Relaxed structures from a DFT study of these cases:
- an inhibitor layer of N,N-dimethylaniline (bound by PhNMe2 → C8H10N* + ½ H2) on bare Cu(111)
- a full inhibitor layer of N,N-dimethylaniline (bound by PhNMe2 → C8H10N* + ½ H2) on bare Cu(111)

They can include metastable forms and reference structures, such as a clean host or a free molecule. Learned potentials proposed many of the starting structures, and made any amorphous part.

A slab (C16Cu108H20N2), relaxed in r2SCAN+rVV10 with the first 54 atoms held:
146
Lattice="13.0813 0 0 -6.5407 11.3288 0 0 0 27.5" pbc="T T F"
Cu 2.907 0 6
Cu 7.267 0 6
Cu 11.628 0 6
Cu 0.727 1.259 6
Cu 5.087 1.259 6
Cu 9.448 1.259 6
Cu -1.454 2.518 6
Cu 2.907 2.518 6
Cu 7.267 2.518 6
Cu 0.727 3.776 6
Cu 5.087 3.776 6
Cu 9.448 3.776 6
Cu -1.454 5.035 6
Cu 2.907 5.035 6
Cu 7.267 5.035 6
Cu -3.634 6.294 6
Cu 0.727 6.294 6
Cu 5.087 6.294 6
Cu -1.454 7.553 6
Cu 2.907 7.553 6
Cu 7.267 7.553 6
Cu -3.634 8.811 6
Cu 0.727 8.811 6
Cu 5.087 8.811 6
Cu -5.814 10.07 6
Cu -1.453 10.07 6
Cu 2.907 10.07 6
Cu 1.454 0 8.055
Cu 5.814 0 8.055
Cu 10.174 0 8.055
Cu -0.727 1.259 8.055
Cu 3.634 1.259 8.055
Cu 7.994 1.259 8.055
Cu 1.454 2.518 8.055
Cu 5.814 2.518 8.055
Cu 10.174 2.518 8.055
Cu -0.727 3.776 8.055
Cu 3.634 3.776 8.055
Cu 7.994 3.776 8.055
Cu -2.907 5.035 8.055
Cu 1.454 5.035 8.055
Cu 5.814 5.035 8.055
Cu -0.727 6.294 8.055
Cu 3.634 6.294 8.055
Cu 7.994 6.294 8.055
Cu -2.907 7.553 8.055
Cu 1.454 7.553 8.055
Cu 5.814 7.553 8.055
Cu -5.087 8.811 8.055
Cu -0.727 8.811 8.055
Cu 3.634 8.811 8.055
Cu -2.907 10.07 8.055
Cu 1.454 10.07 8.055
Cu 5.814 10.07 8.055
Cu 2.153 1.247 10.125
Cu 10.888 1.241 10.091
Cu 6.547 1.267 10.127
Cu 0.003 2.475 10.118
Cu 4.347 2.502 10.094
Cu 8.698 2.504 10.119
Cu 6.551 3.749 10.108
Cu 2.173 3.769 10.109
Cu 10.896 3.757 10.088
Cu -0.011 5.02 10.094
Cu 4.355 5.023 10.098
Cu 8.716 5.022 10.091
Cu -2.188 6.284 10.094
Cu 2.172 6.276 10.11
Cu 6.539 6.28 10.085
Cu -0.01 7.541 10.099
Cu 4.351 7.54 10.088
Cu 8.715 7.54 10.096
Cu -2.188 8.8 10.096
Cu 2.168 8.801 10.101
Cu 6.532 8.798 10.093
Cu -4.369 10.058 10.093
Cu -0.014 10.064 10.096
Cu 4.353 10.055 10.099
Cu -6.535 11.326 10.116
Cu -2.188 11.317 10.091
Cu 2.168 11.312 10.098
Cu 5.06 1.234 12.116
Cu 9.432 1.222 12.121
Cu 2.892 2.51 12.133
Cu 11.592 2.495 12.106
Cu 0.689 3.758 12.096
Cu 5.09 3.757 12.093
Cu 9.442 3.773 12.116
Cu -1.48 5.019 12.127
Cu 7.263 5.041 12.115
Cu 0.7 6.286 12.134
Cu 5.098 6.291 12.113
Cu 9.439 6.282 12.141
Cu -1.474 7.537 12.138
Cu 7.263 7.535 12.142
Cu 2.904 7.55 12.121
Cu -3.641 8.789 12.137
Cu 0.706 8.792 12.135
Cu 5.084 8.788 12.135
Cu -1.467 10.049 12.145
Cu 7.261 10.025 12.122
Cu -3.636 11.294 12.119
Cu 0.706 11.295 12.125
Cu 5.076 11.301 12.109
Cu 2.919 5.035 12.16
Cu 2.899 10.041 12.152
Cu 7.26 2.515 12.344
Cu 0.712 1.207 12.355
C 0.84 1.034 14.415
H 11.462 2.576 14.423
C 7.442 2.742 14.389
H 4.972 1.102 14.543
H 1.892 0.855 14.617
H 9.529 1.281 14.585
H 8.497 2.909 14.589
H 0.272 0.163 14.734
H 6.892 3.643 14.652
H 4.213 4.592 14.687
H 2.984 2.466 14.796
C 2.434 3.398 14.817
C 3.13 4.603 14.764
C 2.458 5.823 14.826
H 3.008 6.754 14.775
C 9.006 0.401 14.936
H 4.25 10.548 14.941
C 1.034 3.386 14.999
C 0.362 4.627 15.04
C 1.067 5.819 14.952
H 0.522 6.755 14.966
N 6.931 1.643 15.127
N 0.352 2.194 15.087
H -0.716 4.665 15.115
C 7.629 0.46 15.236
C 3.189 10.564 15.167
C -1.066 2.234 15.326
C 5.51 1.633 15.357
H 5.159 2.661 15.389
H 11.673 1.234 15.579
C 2.575 9.432 15.682
C 0.459 10.603 15.667
H -0.609 10.575 15.83
H 3.157 8.548 15.902
C 1.201 9.459 15.907
H -1.299 2.906 16.151
H 5.273 1.154 16.306
H 0.695 8.578 16.283
